Relaxed surfaces of Ir3O6K (Cmcm)

Miller indices refer to the conventional cell with roughly a = 9.4 Å, b = 5.4 Å, c = 12.0 Å. A slab's termination, or an adsorbate's site, needn't be the most stable one. Unless it was free, the lattice is the bulk crystal's, which may come from another functional.

A (001) slab (12 Ir, 4 K and 24 O atoms), relaxed in RPBE:
40
Lattice="5.5076 0 0 -0.0124 9.5466 0 0 0 28.4385" pbc="T T F"
K 0.894 7.95 8.155
O 1.838 0.003 10.035
O 1.846 3.179 10.031
O 1.828 6.359 10.048
O 4.593 1.589 10.13
O 4.586 4.776 10.119
O 4.562 7.956 10.055
Ir 0.005 0.002 11.013
Ir 2.743 1.598 10.98
Ir 0.024 3.187 10.978
Ir 2.74 4.76 10.98
Ir 5.497 6.362 11.012
Ir 2.736 7.958 11.011
O 3.668 0.007 11.913
O 0.922 1.595 11.948
O 3.676 3.178 11.9
O 3.65 6.358 11.91
O 0.906 7.954 11.949
O 0.919 4.777 11.951
K 4.587 1.598 14.211
K 1.827 6.372 14.227
O 3.679 0.004 16.488
O 0.902 1.585 16.528
O 3.666 3.181 16.489
O 0.908 4.78 16.525
O 3.67 6.368 16.49
O 0.916 7.951 16.539
Ir 2.749 1.588 17.426
Ir 5.496 3.184 17.427
Ir 2.752 4.775 17.426
Ir 5.49 6.371 17.459
Ir 2.771 7.96 17.46
Ir 5.488 9.533 17.458
O 1.839 0.003 18.319
O 1.833 6.362 18.309
O 4.588 1.586 18.391
O 1.815 3.182 18.384
O 4.586 4.776 18.403
O 4.594 7.952 18.408
K 3.654 3.177 20.284

A (001) slab with O added as an adsorbate (24 Ir, 8 K and 49 O atoms), relaxed in RPBE with the first 42 atoms held:
81
Lattice="5.4952 9.5466 0 -11.0152 0 0 0 0 28.4385" pbc="T T F"
K -4.614 7.95 6.905
K 0.894 7.95 6.905
O -9.177 0.003 8.785
O -3.67 0.003 8.785
O -9.169 3.179 8.781
O -3.661 3.179 8.781
O -3.68 6.359 8.798
O 1.828 6.359 8.798
O -0.945 7.956 8.805
O 4.562 7.956 8.805
O -6.422 1.589 8.88
O -0.914 1.589 8.88
O -6.429 4.776 8.869
O -0.921 4.776 8.869
Ir -8.273 1.598 9.73
Ir -2.765 1.598 9.73
Ir -5.484 3.187 9.728
Ir 0.024 3.187 9.728
Ir -2.768 4.76 9.73
Ir 2.74 4.76 9.73
Ir -11.011 0.002 9.763
Ir -5.503 0.002 9.763
Ir -5.519 6.362 9.762
Ir -0.011 6.362 9.762
Ir -2.772 7.958 9.761
Ir 2.736 7.958 9.761
O -7.339 3.178 10.65
O -1.831 3.178 10.65
O -7.348 0.007 10.663
O -1.84 0.007 10.663
O -10.093 1.595 10.698
O -4.585 1.595 10.698
O -4.588 4.777 10.701
O 0.919 4.777 10.701
O -1.858 6.358 10.66
O 3.65 6.358 10.66
O -4.602 7.954 10.699
O 0.906 7.954 10.699
K -6.428 1.598 12.961
K -0.92 1.598 12.961
K -3.68 6.372 12.977
K 1.827 6.372 12.977
O -1.841 0.057 15.077
O -7.317 0.022 15.231
O -1.768 3.217 15.202
O -1.755 6.306 15.248
O -7.339 6.385 15.177
O -4.625 7.863 15.22
O -10.103 1.524 15.25
O -4.668 1.602 15.252
O -4.569 4.698 15.283
O 0.94 7.949 15.272
O -7.394 3.231 15.573
O 1.092 4.744 15.579
Ir -2.77 1.609 16.087
Ir -2.733 7.911 16.134
Ir 2.82 8.028 16.13
Ir -5.566 9.459 16.128
Ir -2.701 4.74 16.186
Ir -5.513 6.301 16.192
Ir -0.021 9.528 16.201
Ir -8.316 1.526 16.295
Ir 0.036 3.104 16.251
Ir -5.486 3.16 16.291
Ir 0.046 6.371 16.27
Ir -8.116 4.916 16.499
O -3.64 0.038 17.006
O -0.982 1.512 17.041
O -3.659 6.329 17.013
O -3.732 9.418 17.002
O 1.921 6.583 17.144
O -6.397 7.9 17.132
O -0.931 7.937 17.118
O -6.421 1.52 17.223
O -3.625 3.146 17.164
O -0.888 4.753 17.2
O -6.225 4.789 17.366
O -9.531 2.547 17.468
O 2.288 4.12 18.059
K -1.601 3.092 19.071
K -6.82 2.983 19.334

A (001) slab with O added as an adsorbate (24 Ir, 8 K and 49 O atoms), relaxed in RPBE with the first 42 atoms held:
81
Lattice="5.4952 9.5466 0 -11.0152 0 0 0 0 28.4385" pbc="T T F"
K -4.614 7.95 6.905
K 0.894 7.95 6.905
O -9.177 0.003 8.785
O -3.67 0.003 8.785
O -9.169 3.179 8.781
O -3.661 3.179 8.781
O -3.68 6.359 8.798
O 1.828 6.359 8.798
O -0.945 7.956 8.805
O 4.562 7.956 8.805
O -6.422 1.589 8.88
O -0.914 1.589 8.88
O -6.429 4.776 8.869
O -0.921 4.776 8.869
Ir -8.273 1.598 9.73
Ir -2.765 1.598 9.73
Ir -5.484 3.187 9.728
Ir 0.024 3.187 9.728
Ir -2.768 4.76 9.73
Ir 2.74 4.76 9.73
Ir -11.011 0.002 9.763
Ir -5.503 0.002 9.763
Ir -5.519 6.362 9.762
Ir -0.011 6.362 9.762
Ir -2.772 7.958 9.761
Ir 2.736 7.958 9.761
O -7.339 3.178 10.65
O -1.831 3.178 10.65
O -7.348 0.007 10.663
O -1.84 0.007 10.663
O -10.093 1.595 10.698
O -4.585 1.595 10.698
O -4.588 4.777 10.701
O 0.919 4.777 10.701
O -1.858 6.358 10.66
O 3.65 6.358 10.66
O -4.602 7.954 10.699
O 0.906 7.954 10.699
K -6.428 1.598 12.961
K -0.92 1.598 12.961
K -3.68 6.372 12.977
K 1.827 6.372 12.977
O 3.593 6.363 15.127
O -7.409 0.026 15.226
O -7.381 3.197 15.22
O -1.932 3.223 15.211
O 0.84 4.793 15.202
O -1.911 6.417 15.231
O 0.902 7.987 15.218
O -1.832 0.048 15.255
O 0.871 1.556 15.259
O -4.631 1.683 15.256
O -4.685 4.928 15.555
O -4.668 7.921 15.573
Ir -5.533 0.04 16.143
Ir -0.058 3.189 16.122
Ir 2.666 4.783 16.117
Ir -0.049 6.406 16.137
Ir -8.305 1.606 16.172
Ir -2.799 1.638 16.177
Ir -5.581 3.232 16.24
Ir -2.765 4.827 16.232
Ir 2.737 7.982 16.165
Ir -0.057 0.034 16.309
Ir -2.744 7.991 16.279
Ir -5.757 6.428 16.413
O -3.7 0.02 17.023
O 1.772 6.382 16.993
O -6.456 1.595 17.125
O 1.755 3.209 17.092
O -0.909 4.781 17.084
O -0.886 8.019 17.084
O -9.189 0.069 17.15
O -0.967 1.656 17.167
O -3.718 3.2 17.174
O -6.648 4.758 17.224
O 4.41 8.077 17.306
O -3.152 6.395 17.48
O -4.59 6.368 17.939
K -7.471 3.086 19.071
K -1.895 3.297 19.065

A (001) slab with O added as an adsorbate (24 Ir, 8 K and 49 O atoms), relaxed in RPBE with the first 42 atoms held:
81
Lattice="5.4952 9.5466 0 -11.0152 0 0 0 0 28.4385" pbc="T T F"
K -4.614 7.95 6.905
K 0.894 7.95 6.905
O -9.177 0.003 8.785
O -3.67 0.003 8.785
O -9.169 3.179 8.781
O -3.661 3.179 8.781
O -3.68 6.359 8.798
O 1.828 6.359 8.798
O -0.945 7.956 8.805
O 4.562 7.956 8.805
O -6.422 1.589 8.88
O -0.914 1.589 8.88
O -6.429 4.776 8.869
O -0.921 4.776 8.869
Ir -8.273 1.598 9.73
Ir -2.765 1.598 9.73
Ir -5.484 3.187 9.728
Ir 0.024 3.187 9.728
Ir -2.768 4.76 9.73
Ir 2.74 4.76 9.73
Ir -11.011 0.002 9.763
Ir -5.503 0.002 9.763
Ir -5.519 6.362 9.762
Ir -0.011 6.362 9.762
Ir -2.772 7.958 9.761
Ir 2.736 7.958 9.761
O -7.339 3.178 10.65
O -1.831 3.178 10.65
O -7.348 0.007 10.663
O -1.84 0.007 10.663
O -10.093 1.595 10.698
O -4.585 1.595 10.698
O -4.588 4.777 10.701
O 0.919 4.777 10.701
O -1.858 6.358 10.66
O 3.65 6.358 10.66
O -4.602 7.954 10.699
O 0.906 7.954 10.699
K -6.428 1.598 12.961
K -0.92 1.598 12.961
K -3.68 6.372 12.977
K 1.827 6.372 12.977
O -10.085 1.544 15.188
O -4.565 1.625 15.176
O -1.859 3.202 15.204
O 0.956 4.798 15.159
O 0.991 7.923 15.215
O -1.845 9.527 15.173
O -1.806 0.016 15.291
O -7.335 3.169 15.262
O -1.793 6.375 15.27
O -4.673 4.974 15.493
O -7.123 6.378 15.519
O -4.672 7.773 15.54
Ir -8.261 1.55 16.115
Ir -2.758 1.617 16.143
Ir 0.018 3.186 16.062
Ir 0.026 9.539 16.088
Ir -10.996 0.005 16.245
Ir -5.502 3.182 16.183
Ir -8.254 4.763 16.189
Ir -2.728 4.803 16.205
Ir 0.064 6.36 16.16
Ir -2.707 7.954 16.228
Ir 2.79 7.981 16.255
Ir -5.491 6.357 16.78
O -3.678 0.026 17.045
O -6.404 1.549 17.034
O 1.813 3.153 17.045
O -0.845 7.971 17.014
O -0.898 1.642 17.061
O -0.864 4.752 17.059
O 1.856 6.362 17.137
O -9.132 0.015 17.151
O -3.67 3.186 17.158
O -6.583 4.493 17.25
O -3.313 6.377 17.268
O 4.482 8.213 17.283
O -5.476 6.284 18.552
K -1.829 3.265 19.036
K -7.44 2.884 19.108

A (001) slab with O2H added as an adsorbate (1 H, 24 Ir, 8 K and 50 O atoms), relaxed in RPBE with the first 42 atoms held:
83
Lattice="5.4952 9.5466 0 -11.0152 0 0 0 0 28.4385" pbc="T T F"
K -4.614 7.95 6.905
K 0.894 7.95 6.905
O -9.177 0.003 8.785
O -3.67 0.003 8.785
O -9.169 3.179 8.781
O -3.661 3.179 8.781
O -3.68 6.359 8.798
O 1.828 6.359 8.798
O -0.945 7.956 8.805
O 4.562 7.956 8.805
O -6.422 1.589 8.88
O -0.914 1.589 8.88
O -6.429 4.776 8.869
O -0.921 4.776 8.869
Ir -8.273 1.598 9.73
Ir -2.765 1.598 9.73
Ir -5.484 3.187 9.728
Ir 0.024 3.187 9.728
Ir -2.768 4.76 9.73
Ir 2.74 4.76 9.73
Ir -11.011 0.002 9.763
Ir -5.503 0.002 9.763
Ir -5.519 6.362 9.762
Ir -0.011 6.362 9.762
Ir -2.772 7.958 9.761
Ir 2.736 7.958 9.761
O -7.339 3.178 10.65
O -1.831 3.178 10.65
O -7.348 0.007 10.663
O -1.84 0.007 10.663
O -10.093 1.595 10.698
O -4.585 1.595 10.698
O -4.588 4.777 10.701
O 0.919 4.777 10.701
O -1.858 6.358 10.66
O 3.65 6.358 10.66
O -4.602 7.954 10.699
O 0.906 7.954 10.699
K -6.428 1.598 12.961
K -0.92 1.598 12.961
K -3.68 6.372 12.977
K 1.827 6.372 12.977
O -7.329 0.008 15.237
O -1.827 0.017 15.236
O -7.34 3.188 15.221
O -1.846 3.188 15.229
O -7.338 6.38 15.237
O -1.838 6.372 15.237
O -4.596 1.594 15.294
O 0.915 1.59 15.267
O -4.588 4.786 15.29
O 0.922 4.79 15.264
O -4.591 7.954 15.291
O 0.916 7.962 15.289
Ir -0.004 0.003 16.205
Ir -8.252 1.599 16.175
Ir -2.747 1.6 16.198
Ir -5.519 3.192 16.196
Ir -0.008 3.192 16.157
Ir -8.248 4.78 16.174
Ir -2.742 4.779 16.198
Ir -5.523 6.373 16.219
Ir -0.015 6.369 16.205
Ir -2.736 7.964 16.209
Ir 2.771 7.972 16.207
Ir -0.017 9.545 16.218
O -9.17 0.013 17.049
O 1.84 6.367 17.036
O -3.666 0.009 17.069
O -6.43 1.601 17.142
O -0.908 1.611 17.134
O -3.678 3.19 17.083
O 1.827 3.191 17.092
O -0.91 4.765 17.148
O -3.671 6.37 17.059
O -6.42 7.965 17.139
O -0.912 7.953 17.14
O -6.432 4.776 17.157
K -7.434 3.18 19.412
K -0.582 3.191 19.537
O 1.536 2.871 21.022
O 1.534 4.361 20.954
H 1.582 4.59 21.899

A (001) slab (24 Ir, 8 K and 48 O atoms), relaxed in RPBE with the first 42 atoms held:
80
Lattice="5.4952 9.5466 0 -11.0152 0 0 0 0 28.4385" pbc="T T F"
K -4.614 7.95 6.905
K 0.894 7.95 6.905
O -9.177 0.003 8.785
O -3.67 0.003 8.785
O -9.169 3.179 8.781
O -3.661 3.179 8.781
O -3.68 6.359 8.798
O 1.828 6.359 8.798
O -0.945 7.956 8.805
O 4.562 7.956 8.805
O -6.422 1.589 8.88
O -0.914 1.589 8.88
O -6.429 4.776 8.869
O -0.921 4.776 8.869
Ir -8.273 1.598 9.73
Ir -2.765 1.598 9.73
Ir -5.484 3.187 9.728
Ir 0.024 3.187 9.728
Ir -2.768 4.76 9.73
Ir 2.74 4.76 9.73
Ir -11.011 0.002 9.763
Ir -5.503 0.002 9.763
Ir -5.519 6.362 9.762
Ir -0.011 6.362 9.762
Ir -2.772 7.958 9.761
Ir 2.736 7.958 9.761
O -7.339 3.178 10.65
O -1.831 3.178 10.65
O -7.348 0.007 10.663
O -1.84 0.007 10.663
O -10.093 1.595 10.698
O -4.585 1.595 10.698
O -4.588 4.777 10.701
O 0.919 4.777 10.701
O -1.858 6.358 10.66
O 3.65 6.358 10.66
O -4.602 7.954 10.699
O 0.906 7.954 10.699
K -6.428 1.598 12.961
K -0.92 1.598 12.961
K -3.68 6.372 12.977
K 1.827 6.372 12.977
O -7.33 0.038 15.228
O -1.822 0.037 15.228
O -7.344 3.214 15.229
O -1.836 3.214 15.229
O -1.831 6.4 15.23
O 3.677 6.4 15.231
O -4.6 1.618 15.269
O 0.907 1.618 15.269
O -4.595 4.813 15.268
O 0.913 4.813 15.268
O -4.584 7.984 15.281
O 0.924 7.984 15.28
Ir -5.509 0.019 16.2
Ir -0.001 0.019 16.2
Ir -8.26 1.622 16.167
Ir -2.753 1.622 16.167
Ir -5.515 3.217 16.168
Ir -0.007 3.217 16.168
Ir -2.749 4.807 16.168
Ir 2.759 4.807 16.168
Ir -5.519 6.404 16.201
Ir -0.011 6.404 16.201
Ir -2.729 7.993 16.202
Ir 2.779 7.993 16.202
O -3.667 6.395 17.049
O 1.84 6.395 17.049
O -9.17 0.036 17.059
O -3.662 0.036 17.059
O -6.422 1.618 17.133
O -0.915 1.618 17.133
O -3.689 3.215 17.123
O 1.819 3.215 17.124
O -6.423 4.809 17.147
O -0.916 4.809 17.147
O -6.414 7.985 17.15
O -0.906 7.986 17.15
K -7.355 3.207 19.025
K -1.848 3.207 19.025
